Relaxed structures: amorphous Ni61Si33Ta6

A learned potential made each cell by melting and quenching, and DFT then relaxed it at 0 K.

A cell of the glass, with its volume free (Ni61Si33Ta6), relaxed in r2SCAN:
100
Lattice="10.4464 0 0 0 10.4464 0 0 0 10.4464" pbc="T T T"
Ni 1.803 1.977 0.244
Ni 5.894 1.284 0.298
Si 6.489 7.28 0.385
Ni 2.967 4.216 0.458
Si 2.791 8.719 0.482
Ni 9.823 2.4 0.945
Si 5.23 4.357 0.978
Ni 5.262 9.308 0.967
Si 9.633 10.434 0.952
Si 3.925 2.053 1.075
Ni 4.432 6.448 1.056
Ni 1.832 6.276 1.515
Si 10.092 6.953 1.598
Ni 8.154 8.569 1.674
Ta 7.347 3.096 1.912
Ni 10.014 4.542 1.933
Si 7.021 0.123 2.027
Ni 7.963 5.988 1.994
Ni 0.779 8.937 1.953
Si 1.459 3.211 2.13
Ni 0.603 1.032 2.491
Ni 3.406 8.033 2.509
Ni 6.052 7.577 2.584
Ta 2.839 0.227 2.676
Ni 3.748 3.501 2.756
Ni 5.202 1.351 2.894
Ni 5.698 5.171 3.104
Si 3.452 5.835 3.094
Ni 9.083 10.31 3.144
Si 5.013 9.419 3.276
Si 9.508 2.489 3.429
Ni 1.217 7.273 3.69
Ni 1.468 4.803 3.777
Si 9.803 5.666 3.782
Ni 9.292 7.869 3.794
Ni 7.475 1.466 3.981
Ni 7.982 4.316 3.969
Si 7.336 6.564 4.147
Si 0.618 9.529 4.118
Si 5.87 3.224 4.235
Ni 1.446 2.427 4.46
Si 3.655 2.066 4.605
Ni 2.82 8.893 4.576
Ta 7.248 9.22 4.56
Ni 3.726 4.504 4.962
Ta 4.945 7.278 5.021
Ni 9.946 0.949 5.143
Ni 4.622 0.051 5.188
Ni 9.937 3.777 5.324
Si 2.481 6.493 5.375
Ni 6.292 5.058 5.672
Ni 0.074 6.247 5.778
Ta 1.999 0.41 5.93
Ni 7.654 2.845 5.997
Si 9.494 8.574 6.001
Si 6.65 0.669 6.138
Si 1.557 4.244 6.148
Ni 5.2 2.423 6.274
Ni 7.459 7.194 6.371
Ni 1.292 8.2 6.422
Si 8.476 5.081 6.492
Si 3.623 8.871 6.707
Ni 2.882 2.596 6.826
Ni 5.811 9.035 6.912
Si 8.902 1.312 7.155
Ni 0.486 2.34 7.192
Ni 4.329 4.672 7.156
Ni 8.107 9.673 7.418
Ni 0.114 10.159 7.436
Ni 3.275 6.787 7.546
Ni 4.176 0.533 7.622
Si 5.608 6.634 7.575
Si 6.36 3.837 7.679
Ni 10.334 4.777 7.735
Ni 9.392 7.236 7.887
Si 1.076 6.638 8.103
Ni 6.608 1.493 8.263
Ni 8.609 3.208 8.349
Si 1.951 1.005 8.541
Ni 2.249 4.469 8.46
Ni 7.567 5.568 8.539
Ni 2.347 9.106 8.495
Ni 6.982 7.997 8.793
Ta 4.197 2.779 8.995
Si 5.626 9.981 9.12
Ni 9.913 1.144 9.268
Si 9.554 9.07 9.267
Si 0.428 3.246 9.382
Ni 4.844 5.359 9.366
Ni 4.527 7.962 9.401
Si 2.774 6.338 9.842
Ni 6.606 3.582 9.865
Ni 3.62 0.284 10.096
Ni 0.447 5.361 10.122
Ni 0.783 7.759 10.109
Si 7.993 1.84 10.16
Ni 7.686 10.008 10.15
Ni 8.715 6.988 10.259
Ni 1.122 10.168 10.33
Si 8.656 4.631 10.441

A cell of the glass, with its volume free (Ni61Si33Ta6), relaxed in r2SCAN:
100
Lattice="10.4538 0 0 0 10.4538 0 0 0 10.4538" pbc="T T T"
Si 2.216 4.34 0.138
Ni 4.491 8.054 0.237
Ni 4.963 0.109 0.353
Si 7.668 4.51 0.546
Ni 6.635 6.738 0.624
Si 8.926 2.317 0.84
Ni 1.027 2.447 0.817
Ni 3.751 2.496 0.954
Si 2.29 8.842 1.032
Si 8.6 8.391 1.112
Ni 4.912 4.644 1.238
Ni 9.034 6.13 1.21
Ni 2.524 0.533 1.255
Ni 0.404 7.782 1.345
Ni 2.814 6.449 1.391
Ta 10.345 0.08 1.479
Ni 7.301 0.51 1.49
Si 6.135 8.895 1.794
Si 0.631 5.643 2.067
Ni 7.118 2.996 2.167
Si 4.976 6.701 2.2
Si 5.058 1.172 2.327
Ni 2.278 4.097 2.322
Ni 10.124 3.547 2.535
Ni 3.972 9.299 2.463
Si 1.625 1.96 2.912
Ni 7.337 7.178 2.911
Si 8.332 5.048 3.056
Ni 8.523 9.417 3.128
Si 4.332 3.373 3.164
Ni 9.793 7.071 3.501
Ni 1.89 10.273 3.541
Si 7.923 1.097 3.619
Ni 6.108 4.845 3.607
Ta 2.063 7.629 3.645
Ni 6.053 10.141 3.714
Ni 3.687 5.633 3.796
Ni 10.152 1.029 4.024
Ni 5.266 7.806 4.119
Ni 1.172 5.394 4.232
Ni 6.063 2.17 4.269
Ni 8.376 3.159 4.27
Si 10.373 9.164 4.401
Ni 3.802 1.332 4.524
Ni 2.357 3.3 4.679
Si 0.071 3.261 4.757
Si 3.914 9.501 4.761
Si 7.369 8.374 4.899
Ni 7.793 6.104 5.137
Si 1.658 1.068 5.506
Ni 4.611 3.754 5.496
Si 5.367 5.942 5.453
Ni 8.488 10.178 5.491
Si 10.03 6.21 5.618
Ni 1.79 9.147 5.65
Si 6.843 3.913 5.772
Ni 3.626 7.438 5.85
Si 2.909 5.252 6.012
Ni 6.002 9.964 6.19
Ni 7.682 1.869 6.33
Ni 8.996 4.164 6.334
Si 5.231 1.591 6.39
Ni 0.919 4.413 6.49
Ni 1.408 6.836 6.648
Ni 10.367 2.156 6.739
Ni 6.121 7.612 6.706
Ni 10.147 8.754 6.838
Ni 3.58 10.407 6.854
Si 8.467 7.214 7.15
Ta 2.888 2.729 7.242
Si 9.255 0.434 7.532
Ni 4.637 5.41 7.539
Ni 7.215 5.396 7.519
Ni 1.283 0.358 7.717
Ni 5.835 3.195 7.783
Si 1.95 8.662 7.788
Ni 7.851 9.184 7.876
Ni 9.843 5.544 8.081
Ni 4.017 7.701 8.208
Ni 6.713 0.866 8.283
Si 5.219 9.575 8.434
Si 0.634 3.467 8.525
Ni 2.138 5.255 8.492
Ta 8.301 3.204 8.555
Ni 4.351 1.355 8.77
Si 6.198 7.149 8.897
Ni 3.993 3.725 9.346
Ni 10.279 1.481 9.401
Ta 10.315 9.148 9.433
Ni 3.016 9.809 9.434
Ni 6.133 4.881 9.511
Ni 8.517 7.244 9.468
Si 2.234 1.497 9.614
Ni 2.075 7.478 9.692
Si 4.026 5.973 9.796
Si 8.282 0.451 9.861
Si 0.177 6.404 9.944
Ni 6.86 9.134 10.101
Ta 6.111 2.397 10.362
Ni 10.075 4.214 10.435

A cell of the glass, with its volume free (Ni61Si33Ta6), relaxed in r2SCAN:
100
Lattice="10.4818 0 0 0 10.4818 0 0 0 10.4818" pbc="T T T"
Si 7.362 9.791 0.225
Ni 7.986 7.615 0.271
Ni 2.01 5.366 0.534
Ta 10.459 7.184 0.463
Ni 8.089 5.249 0.566
Ni 5.621 8.354 0.563
Si 3.351 3.295 0.807
Ni 5.331 4.455 0.796
Ni 5.118 1.863 0.903
Ni 1.75 0.857 0.972
Ni 9.067 3.197 1.017
Ni 4.011 6.68 1.258
Si 0.247 9.697 1.309
Ni 1.089 3.214 1.527
Ni 2.144 8.533 1.468
Ni 3.981 10.127 1.794
Ni 9.658 1.106 1.951
Ni 8.751 9.107 2.012
Ni 7.296 1.955 2.235
Ni 6.347 9.932 2.166
Ni 10.246 5.342 2.322
Ni 6.348 6.257 2.254
Si 8.525 6.848 2.386
Si 1.995 6.511 2.524
Ni 3.128 1.917 2.654
Si 7.406 4.197 2.662
Ni 2.96 4.476 2.701
Si 5.111 8.141 2.86
Si 5.253 1.196 3.052
Si 10.011 3.182 3.134
Ni 5.25 3.492 3.089
Si 1.991 10.367 3.057
Ni 0.174 7.695 3.21
Si 7.884 0.067 3.526
Ni 3.073 8.52 3.712
Ni 3.988 6.266 3.815
Ni 10.244 10.137 3.799
Ni 7.254 8.06 3.899
Si 1.948 3.093 4.102
Ni 8.963 1.761 4.363
Si 10.239 5.722 4.619
Ni 5.691 10.084 4.58
Ni 8.573 4.177 4.732
Ta 6.33 5.611 4.762
Si 4.02 4.273 4.883
Ni 1.805 1.035 5.002
Ni 4.134 1.898 4.951
Ta 6.695 2.406 5.07
Si 9.377 8.448 5.052
Si 2.5 7.195 5.437
Ni 4.862 7.915 5.413
Ni 1.334 9.149 5.382
Ni 0.264 2.968 5.494
Ni 1.778 5.057 5.45
Si 3.578 10.092 5.528
Ni 8.094 10.393 5.765
Si 10.264 0.669 5.93
Ni 8.398 6.46 5.899
Si 7.013 8.241 6.174
Ni 0.334 7.114 6.365
Ni 3.814 5.862 6.692
Ni 8.769 2.236 6.808
Ni 5.247 3.83 6.761
Ta 2.626 3.003 6.868
Si 7.535 4.311 6.94
Ni 9.908 4.775 6.879
Si 4.923 1.568 7.04
Ni 5.985 10.105 7.004
Ni 6.229 6.397 7.271
Ni 8.973 8.74 7.346
Si 1.516 10.208 7.362
Ni 2.448 8.058 7.621
Si 4.776 8.296 7.693
Si 0.241 2.875 7.924
Ni 3.679 10.391 7.867
Ni 6.763 2.215 8.113
Si 7.847 0.138 8.168
Ta 1.382 5.608 8.246
Ni 10.073 0.599 8.262
Si 0.28 8.03 8.493
Ta 8.654 6.346 8.583
Si 3.831 4.52 8.665
Ni 6.826 8.435 8.741
Ni 1.871 1.331 8.865
Ni 8.738 3.713 8.929
Ni 6.233 4.579 8.942
Ni 4.293 2.402 9.05
Ni 4.372 6.579 9.105
Ni 5.779 0.305 9.444
Ni 1.88 3.498 9.55
Ni 1.439 9.525 9.705
Ni 3.893 8.92 9.765
Ni 9.381 9.351 9.828
Si 2.423 7.339 10.006
Ni 8.286 1.266 10.065
Si 3.58 0.569 10.221
Si 0.026 1.746 10.326
Si 10.371 4.633 10.348
Si 6.234 6.364 10.275
Si 6.907 2.993 10.455

A cell of the glass, with its volume free (Ni61Si33Ta6), relaxed in r2SCAN:
100
Lattice="10.4562 0 0 0 10.4562 0 0 0 10.4562" pbc="T T T"
Si 5.875 6.01 0.147
Si 3.297 7.673 0.22
Si 2.833 1.053 0.302
Ni 8.749 2.633 0.257
Si 8.627 5.033 0.292
Ni 3.816 5.088 0.346
Ni 5.454 8.263 0.603
Ni 10.215 6.534 0.749
Ni 7.735 7.307 0.777
Si 0.455 2.083 0.989
Ni 9.846 9.007 1.116
Ni 2.214 3.348 1.195
Si 4.532 2.876 1.336
Ni 3.614 9.652 1.292
Ni 6.726 1.821 1.473
Si 1.766 5.608 1.605
Ni 1.579 7.967 1.565
Ni 1.259 0.059 1.702
Ni 10.207 4.085 1.821
Ni 7.297 9.53 1.841
Ni 5.994 4.659 1.985
Ta 9.113 0.676 2.187
Si 5.278 0.416 2.329
Ni 3.823 6.9 2.275
Si 7.958 3.383 2.373
Ni 8.28 5.675 2.493
Ni 3.212 1.361 2.584
Si 6.35 7.046 2.59
Si 8.934 7.848 2.727
Ni 3.701 4.299 2.987
Ni 5.099 8.852 3.124
Ni 0.286 6.473 3.324
Si 2.69 8.91 3.297
Ni 0.83 1.827 3.404
Ni 5.44 2.588 3.518
Ni 0.337 9.152 3.508
Ni 1.37 4.241 3.6
Ni 7 0.649 3.84
Si 9.513 4.518 4.043
Ni 5.066 5.94 4.132
Si 2.647 6.137 4.097
Ni 8.885 2.342 4.241
Ni 7.107 4.291 4.39
Ni 8.375 9.204 4.405
Si 3.032 2.482 4.461
Ni 4.561 0.624 4.629
Si 10.027 0.432 4.745
Ni 6.42 7.828 4.822
Ni 8.344 6.327 4.963
Si 4.941 3.972 5.241
Si 9.984 7.746 5.194
Ni 3.961 8.735 5.231
Ta 2.171 0.095 5.319
Ni 1.691 7.77 5.282
Si 6.928 2.262 5.448
Si 0.661 2.966 5.382
Ni 2.773 4.368 5.628
Ni 0.268 5.41 5.711
Si 6.146 9.855 5.728
Ni 8.194 0.52 6.089
Si 6.217 6.059 6.144
Ni 3.786 6.528 6.215
Ni 9.022 3.468 6.438
Ni 0.065 9.497 6.559
Ni 3.059 2.14 6.934
Ni 0.107 1.406 6.976
Ni 6.423 3.806 6.979
Ta 8.063 8.244 6.966
Ni 4.246 10.429 7.047
Si 8.812 5.659 7.102
Ni 5.413 8.128 7.178
Si 1.887 5.817 7.332
Ni 1.211 3.665 7.442
Ni 0.164 7.239 7.45
Ta 2.559 8.397 7.564
Ta 4.212 4.562 7.833
Si 1.916 0.379 7.942
Si 5.178 1.85 7.976
Si 9.008 0.046 8.068
Ni 7.594 1.958 8.066
Ni 6.52 10.201 8.192
Ni 6.499 5.83 8.377
Si 9.847 2.737 8.646
Ni 8.247 4.211 8.714
Ni 0.001 5.121 8.94
Ni 4.329 6.841 8.931
Ni 8.735 6.796 9.088
Si 6.612 7.949 9.163
Si 4.427 9.41 9.173
Ni 1.46 2.104 9.318
Ni 1.734 6.677 9.535
Si 0.014 8.29 9.459
Ni 3.771 2.797 9.559
Si 2.021 4.34 9.564
Ni 8.343 9.185 9.736
Ta 6.265 3.433 9.902
Ni 1.907 9.511 9.883
Ni 10.122 0.506 9.986
Si 7.554 0.766 10.137
Ni 5.176 0.787 10.292

A cell of the glass, with its volume free (Ni61Si33Ta6), relaxed in r2SCAN:
100
Lattice="10.4231 0 0 0 10.4231 0 0 0 10.4231" pbc="T T T"
Si 5.061 3.96 0.049
Si 10.172 8.055 0.017
Ni 3.7 5.779 0.224
Si 8.424 2.146 0.529
Ni 9.131 10.288 0.554
Ni 1.958 7.551 0.713
Si 2.888 3.623 0.949
Si 4.263 9.955 1.348
Ni 2.377 0.841 1.537
Ni 10.111 6.042 1.533
Si 7.726 6.156 1.52
Ni 5.911 8.078 1.455
Ta 6.846 0.134 1.648
Ni 4.582 1.856 1.569
Ni 8.524 8.218 1.639
Ni 10.403 1.676 1.686
Si 0.444 3.913 1.748
Ni 0.555 9.41 1.827
Ni 5.712 5.384 1.901
Si 6.504 3.013 1.98
Ni 8.564 4.065 2.064
Si 3.952 7.074 2.231
Ni 2.235 5.43 2.263
Si 0.937 7.37 2.814
Ni 2.759 9.007 2.847
Ni 4.233 3.839 2.862
Ni 8.234 1.7 2.985
Ni 2.022 2.842 3.047
Si 9.112 9.859 3.075
Ni 5.137 9.512 3.373
Si 1.078 0.706 3.469
Si 3.627 0.86 3.547
Si 7.132 8.287 3.501
Ni 5.788 1.775 3.704
Ni 9.208 7.148 3.774
Ni 10.103 2.906 3.858
Ni 7.002 6.049 4.078
Si 8.816 4.779 4.214
Ni 0.627 5.214 4.17
Ni 4.613 6.069 4.203
Ni 0.674 9.038 4.396
Si 5.69 4.015 4.527
Si 2.872 4.692 4.502
Ni 2.376 6.981 4.453
Ni 7.235 10.369 4.569
Ni 9.686 0.581 4.836
Ni 3.637 2.549 5.014
Si 3.549 8.844 5.015
Si 8.308 2.261 5.347
Ni 5.797 8.202 5.347
Si 1.396 2.892 5.358
Si 0.197 7.091 5.534
Ni 4.797 0.316 5.59
Ni 2.173 0.502 5.683
Ni 8.764 8.728 5.95
Ni 6.086 2.363 6.042
Ni 7.402 4.289 5.972
Ni 9.951 4.045 6.152
Si 6.061 6.131 6.196
Ni 8.622 6.274 6.175
Ni 4.271 4.43 6.442
Ni 3.955 6.969 6.509
Ni 1.878 8.299 6.537
Si 0.184 9.954 6.63
Ni 0.055 1.786 6.772
Ta 1.819 5.464 6.845
Si 6.617 9.654 6.761
Ni 8.342 0.589 7.033
Si 3.872 1.952 7.131
Ta 3.898 9.549 7.624
Ni 5.862 0.973 7.937
Ni 10.366 7.235 7.91
Si 8.083 7.665 7.934
Si 9.469 5.163 8.048
Ni 5.804 7.811 8.021
Ta 7.938 2.889 8.098
Ni 7.104 5.468 8.121
Ni 1.767 0.689 8.224
Si 0.704 3.336 8.209
Ni 5.493 3.447 8.315
Si 4.637 5.674 8.381
Si 1.333 8.846 8.646
Ni 9.546 9.44 8.639
Ni 2.788 7.13 8.701
Ni 3.02 3.995 8.799
Ni 9.81 1.489 9.138
Si 7.649 0.304 9.255
Ta 3.759 1.578 9.668
Ta 1.136 5.523 9.819
Ni 5.448 9.901 9.8
Ni 8.788 6.352 9.872
Ni 7.475 8.527 9.926
Si 4.496 7.885 10.004
Ni 2.896 9.587 10.009
Ni 9.635 3.919 10.077
Ni 6.159 6.395 10.093
Ni 6.258 1.903 10.182
Ni 1.36 2.604 10.199
Si 0.904 0.326 10.356
Ni 7.257 4.202 10.382

A cell of the glass, with its volume free (Ni61Si33Ta6), relaxed in r2SCAN:
100
Lattice="10.4582 0 0 0 10.4582 0 0 0 10.4582" pbc="T T T"
Ni 8.305 0.508 0.125
Ni 5.533 0.734 0.219
Ni 2.67 5.688 0.28
Ni 7.127 7.109 0.494
Ni 9.431 2.832 0.578
Si 4.668 4.415 0.555
Si 3.276 8.098 0.638
Si 8.48 4.88 0.906
Ta 1.12 1.348 0.978
Si 10.017 9.615 1.211
Ni 3.655 2.534 1.317
Ni 4.729 6.53 1.295
Ni 9.489 6.974 1.319
Si 1.582 3.968 1.38
Ni 5.475 8.981 1.351
Ni 6.206 2.737 1.552
Ni 1.632 9.175 1.838
Ta 3.683 0.112 2.027
Si 6.698 0.53 2.062
Ni 6.55 5.193 2.098
Ni 7.933 9.065 2.05
Ta 1.376 6.74 2.177
Ni 9.16 1.008 2.401
Ni 3.519 4.741 2.579
Si 6.293 7.374 2.685
Ni 8.305 3.632 2.885
Si 10.424 2.816 2.968
Ni 3.894 8.106 2.986
Si 9.414 5.604 3.18
Si 2.687 2.459 3.315
Ni 10.094 8.564 3.256
Ni 1.174 4.712 3.487
Si 5.777 3.775 3.604
Ni 4.83 1.653 3.743
Ta 1.011 0.377 3.824
Ni 7.233 1.675 3.85
Ni 8.126 7.351 3.988
Ni 5.159 5.992 4.209
Ta 6.085 9.505 4.181
Si 2.888 6.264 4.312
Ni 1.887 8.401 4.253
Si 8.72 10.277 4.317
Si 3.52 10.024 4.593
Ni 0.347 6.603 4.758
Ni 9.471 1.926 4.93
Ni 1.259 2.928 4.938
Ni 7.378 5.05 4.854
Ni 3.743 3.882 4.959
Ni 9.702 4.421 5.226
Ni 4.159 7.969 5.428
Ni 3.148 1.575 5.64
Ni 6.131 2.898 5.638
Si 0.088 8.679 5.605
Si 6.501 7.259 5.731
Si 5.301 0.817 5.988
Si 1.341 4.942 5.951
Ni 8.113 8.833 5.959
Si 8.95 6.62 6.061
Ni 7.549 0.877 6.183
Ni 1.926 9.93 6.326
Si 5.472 4.957 6.41
Si 0.963 1.543 6.49
Ni 3.322 5.78 6.527
Si 8.391 3.165 6.61
Ni 9.878 0.046 6.658
Ni 1.556 7.418 6.98
Ni 5.784 9.315 6.954
Si 4.425 2.822 7.312
Ni 2.217 3.363 7.315
Ni 7.497 5.552 7.359
Si 3.517 8.801 7.431
Ni 5.148 6.971 7.457
Ni 10.287 5.64 7.673
Ni 9.739 8.186 7.748
Ni 3.832 0.599 7.813
Ni 6.564 3.394 7.909
Si 8.075 9.917 7.98
Ni 6.384 0.85 8.413
Ni 9.042 1.619 8.447
Ni 7.204 7.802 8.368
Si 1.974 5.38 8.501
Ni 1.413 1.237 8.633
Ni 4.266 4.862 8.641
Ni 8.752 4.059 8.93
Ni 3.199 7.259 8.933
Si 0.306 3.139 8.983
Si 10.366 10.115 9.097
Si 8.74 6.374 9.304
Ni 4.581 9.307 9.417
Ni 4.964 2.72 9.571
Si 5.369 6.842 9.615
Ta 0.79 7.552 9.731
Ni 2.425 3.362 9.787
Si 3.372 1.149 9.946
Si 7.297 2.478 9.904
Ni 2.119 9.693 9.896
Ni 6.635 4.844 9.959
Ni 8.882 8.601 10.006
Si 6.748 9.346 10.031
Ni 0.207 5.101 10.265
